Relaxed surfaces of NiS (R3m)

Miller indices refer to the conventional cell with roughly a = 9.6 Å, c = 3.1 Å. A slab's termination, or an adsorbate's site, needn't be the most stable one. Unless it was free, the lattice is the bulk crystal's, which may come from another functional.

A (11-20) slab (12 Ni and 12 S atoms), relaxed in RPBE:
24
Lattice="5.9751 0 0 -2.2422 5.93 0 0 0 22.069" pbc="T T F"
S 0.561 0.487 6.764
S -0.56 3.452 6.764
Ni 4.661 1.479 7.435
Ni 3.54 4.444 7.435
S 2.971 2.542 8.355
S 1.85 5.507 8.355
Ni 0.925 1.748 8.622
Ni -0.196 4.713 8.622
Ni 5.003 0.882 10.007
Ni 3.882 3.847 10.007
S 1.085 0.054 10.202
S -0.036 3.019 10.202
S 4.073 0.054 11.867
S 2.952 3.019 11.867
Ni 2.015 0.882 12.062
Ni 0.894 3.847 12.062
Ni 3.912 1.748 13.447
Ni 2.791 4.713 13.447
S -0.016 2.542 13.714
S -1.137 5.507 13.714
Ni 1.673 1.479 14.634
Ni 0.552 4.444 14.634
S 3.548 0.487 15.305
S 2.427 3.452 15.305

A (11-20) slab with H added as an adsorbate (1 H, 24 Ni and 24 S atoms), relaxed in RPBE with the first 24 atoms held:
49
Lattice="3.7329 5.93 0 -8.2173 5.93 0 0 0 22.069" pbc="T T F"
S -0.56 3.452 5.514
S -7.657 6.417 5.514
S -1.682 6.417 5.514
S -2.803 9.382 5.514
Ni -1.314 1.479 6.185
Ni -2.436 4.444 6.185
Ni -3.557 7.409 6.185
Ni -4.678 10.374 6.185
S -3.004 2.542 7.105
S -4.125 5.507 7.105
S 1.85 5.507 7.105
S -5.246 8.472 7.105
Ni 0.925 1.748 7.372
Ni -6.171 4.713 7.372
Ni -0.196 4.713 7.372
Ni -1.317 7.678 7.372
Ni -0.972 0.882 8.757
Ni -2.093 3.847 8.757
Ni -3.214 6.812 8.757
Ni -4.336 9.777 8.757
S -0.036 3.019 8.952
S -7.132 5.984 8.952
S -1.157 5.984 8.952
S -2.278 8.949 8.952
S 1.694 5.95 10.494
S -2.979 3.056 10.641
S -4.192 5.942 10.571
Ni 0.942 3.738 10.833
Ni -5.073 3.789 10.84
Ni -6.196 6.872 10.83
Ni -0.27 6.886 10.788
S -5.146 9.02 10.759
Ni -1.99 1.635 12.077
Ni 2.751 4.927 12.145
Ni -3.19 4.749 12.227
Ni -4.2 7.562 12.174
S 0.019 2.437 12.445
S -1.053 5.427 12.394
S -7.056 5.453 12.4
S -2.168 8.368 12.522
Ni 0.507 4.29 13.447
Ni -5.402 4.38 13.407
Ni -0.416 7.281 13.353
Ni -6.552 7.295 13.463
S 1.623 6.172 13.858
S -4.595 6.374 14.037
S -3.517 3.374 14.053
S 1.412 2.962 15.048
H -5.561 9.391 15.282

A (11-20) slab with H added as an adsorbate (1 H, 24 Ni and 24 S atoms), relaxed in RPBE with the first 24 atoms held:
49
Lattice="3.7329 5.93 0 -8.2173 5.93 0 0 0 22.069" pbc="T T F"
S -0.56 3.452 5.514
S -7.657 6.417 5.514
S -1.682 6.417 5.514
S -2.803 9.382 5.514
Ni -1.314 1.479 6.185
Ni -2.436 4.444 6.185
Ni -3.557 7.409 6.185
Ni -4.678 10.374 6.185
S -3.004 2.542 7.105
S -4.125 5.507 7.105
S 1.85 5.507 7.105
S -5.246 8.472 7.105
Ni 0.925 1.748 7.372
Ni -6.171 4.713 7.372
Ni -0.196 4.713 7.372
Ni -1.317 7.678 7.372
Ni -0.972 0.882 8.757
Ni -2.093 3.847 8.757
Ni -3.214 6.812 8.757
Ni -4.336 9.777 8.757
S -0.036 3.019 8.952
S -7.132 5.984 8.952
S -1.157 5.984 8.952
S -2.278 8.949 8.952
S -3.089 2.973 10.547
S -5.341 8.924 10.559
S -4.078 6.025 10.671
S 1.879 6.02 10.669
Ni -5.089 3.925 10.792
Ni 0.872 3.901 10.807
Ni -6.161 6.734 10.835
Ni -0.208 6.757 10.811
Ni -3.112 4.609 12.115
Ni 2.838 4.63 12.156
Ni -4.358 7.851 12.218
Ni -2.146 1.841 12.258
S -2.269 8.531 12.422
S -0.057 2.585 12.464
S -7.115 5.502 12.507
S -1.157 5.522 12.474
Ni -5.382 4.416 13.417
Ni 0.552 4.491 13.363
Ni -0.651 7.427 13.4
Ni -6.636 7.451 13.412
S -3.467 3.419 13.995
S -5.816 9.406 14.048
S -4.776 6.464 14.053
S 1.206 6.463 14.116
H -4.365 6.794 15.314

A (11-20) slab with S added as an adsorbate (24 Ni and 25 S atoms), relaxed in RPBE with the first 24 atoms held:
49
Lattice="3.7329 5.93 0 -8.2173 5.93 0 0 0 22.069" pbc="T T F"
S -0.56 3.452 5.514
S -7.657 6.417 5.514
S -1.682 6.417 5.514
S -2.803 9.382 5.514
Ni -1.314 1.479 6.185
Ni -2.436 4.444 6.185
Ni -3.557 7.409 6.185
Ni -4.678 10.374 6.185
S -3.004 2.542 7.105
S -4.125 5.507 7.105
S 1.85 5.507 7.105
S -5.246 8.472 7.105
Ni 0.925 1.748 7.372
Ni -6.171 4.713 7.372
Ni -0.196 4.713 7.372
Ni -1.317 7.678 7.372
Ni -0.972 0.882 8.757
Ni -2.093 3.847 8.757
Ni -3.214 6.812 8.757
Ni -4.336 9.777 8.757
S -0.036 3.019 8.952
S -7.132 5.984 8.952
S -1.157 5.984 8.952
S -2.278 8.949 8.952
S -3.016 2.998 10.649
S -4.193 5.932 10.555
S 1.824 5.966 10.644
S -5.188 8.962 10.686
Ni -5.096 3.81 10.815
Ni 0.954 3.869 10.777
Ni -6.227 6.843 10.825
Ni -0.244 6.742 10.899
S 0.179 2.288 12.161
Ni -3.213 4.691 12.207
Ni -4.213 7.518 12.157
Ni -2.021 1.785 12.292
S -6.929 5.193 12.335
S -2.115 8.206 12.308
Ni 2.835 4.619 12.35
S -1.1 5.284 12.465
Ni -6.425 7.097 13.341
Ni 0.481 4.047 13.432
Ni -5.299 4.112 13.383
Ni -0.587 7.141 13.469
S -3.293 3.144 13.948
S 2.47 6.308 13.883
S -4.494 6.116 13.967
S -5.829 9.065 14.099
S 0.628 5.809 14.815

A (11-20) slab with S added as an adsorbate (24 Ni and 25 S atoms), relaxed in RPBE with the first 24 atoms held:
49
Lattice="3.7329 5.93 0 -8.2173 5.93 0 0 0 22.069" pbc="T T F"
S -0.56 3.452 5.514
S -7.657 6.417 5.514
S -1.682 6.417 5.514
S -2.803 9.382 5.514
Ni -1.314 1.479 6.185
Ni -2.436 4.444 6.185
Ni -3.557 7.409 6.185
Ni -4.678 10.374 6.185
S -3.004 2.542 7.105
S -4.125 5.507 7.105
S 1.85 5.507 7.105
S -5.246 8.472 7.105
Ni 0.925 1.748 7.372
Ni -6.171 4.713 7.372
Ni -0.196 4.713 7.372
Ni -1.317 7.678 7.372
Ni -0.972 0.882 8.757
Ni -2.093 3.847 8.757
Ni -3.214 6.812 8.757
Ni -4.336 9.777 8.757
S -0.036 3.019 8.952
S -7.132 5.984 8.952
S -1.157 5.984 8.952
S -2.278 8.949 8.952
S -4.26 5.903 10.546
S 1.706 5.949 10.476
S -2.901 3.04 10.673
Ni -5.015 3.721 10.792
Ni 0.923 3.804 10.811
Ni -0.264 6.885 10.813
S -5.137 9.009 10.771
Ni -6.289 6.863 10.992
Ni -1.888 1.582 12.095
Ni 2.786 4.866 12.146
Ni -3.166 4.697 12.248
Ni -4.181 7.516 12.162
S 0.232 2.236 12.262
S -0.966 5.257 12.332
S -2.074 8.194 12.391
S -7.021 5.274 12.498
Ni -0.334 7.106 13.331
Ni 0.658 4.109 13.393
Ni -5.315 4.162 13.362
Ni -6.381 7.046 13.581
S 1.658 6.059 13.85
S -4.248 6.101 13.883
S -3.412 3.179 14.023
S -6.264 8.948 14.857
S 0.849 1.474 15.57

A (11-20) slab (24 Ni and 24 S atoms), relaxed in RPBE with the first 24 atoms held:
48
Lattice="3.7329 5.93 0 -8.2173 5.93 0 0 0 22.069" pbc="T T F"
S -0.56 3.452 5.514
S -7.657 6.417 5.514
S -1.682 6.417 5.514
S -2.803 9.382 5.514
Ni -1.314 1.479 6.185
Ni -2.436 4.444 6.185
Ni -3.557 7.409 6.185
Ni -4.678 10.374 6.185
S -3.004 2.542 7.105
S -4.125 5.507 7.105
S 1.85 5.507 7.105
S -5.246 8.472 7.105
Ni 0.925 1.748 7.372
Ni -6.171 4.713 7.372
Ni -0.196 4.713 7.372
Ni -1.317 7.678 7.372
Ni -0.972 0.882 8.757
Ni -2.093 3.847 8.757
Ni -3.214 6.812 8.757
Ni -4.336 9.777 8.757
S -0.036 3.019 8.952
S -7.132 5.984 8.952
S -1.157 5.984 8.952
S -2.278 8.949 8.952
S -3.004 3.03 10.64
S -4.161 5.972 10.598
S 1.814 5.969 10.6
S -5.25 8.962 10.63
Ni -5.077 3.827 10.819
Ni 0.895 3.832 10.819
Ni -6.203 6.829 10.804
Ni -0.232 6.827 10.809
Ni -2.032 1.706 12.174
Ni -3.212 4.749 12.231
Ni 2.775 4.737 12.216
Ni -4.279 7.654 12.168
S -7.104 5.496 12.445
S 0.001 2.52 12.469
S -1.134 5.498 12.451
S -2.247 8.456 12.471
Ni -5.439 4.426 13.399
Ni 0.539 4.427 13.394
Ni -6.508 7.392 13.365
Ni -0.539 7.398 13.37
S -4.614 6.389 14.018
S 1.338 6.391 14.034
S -3.567 3.448 14.08
S -5.804 9.374 14.07
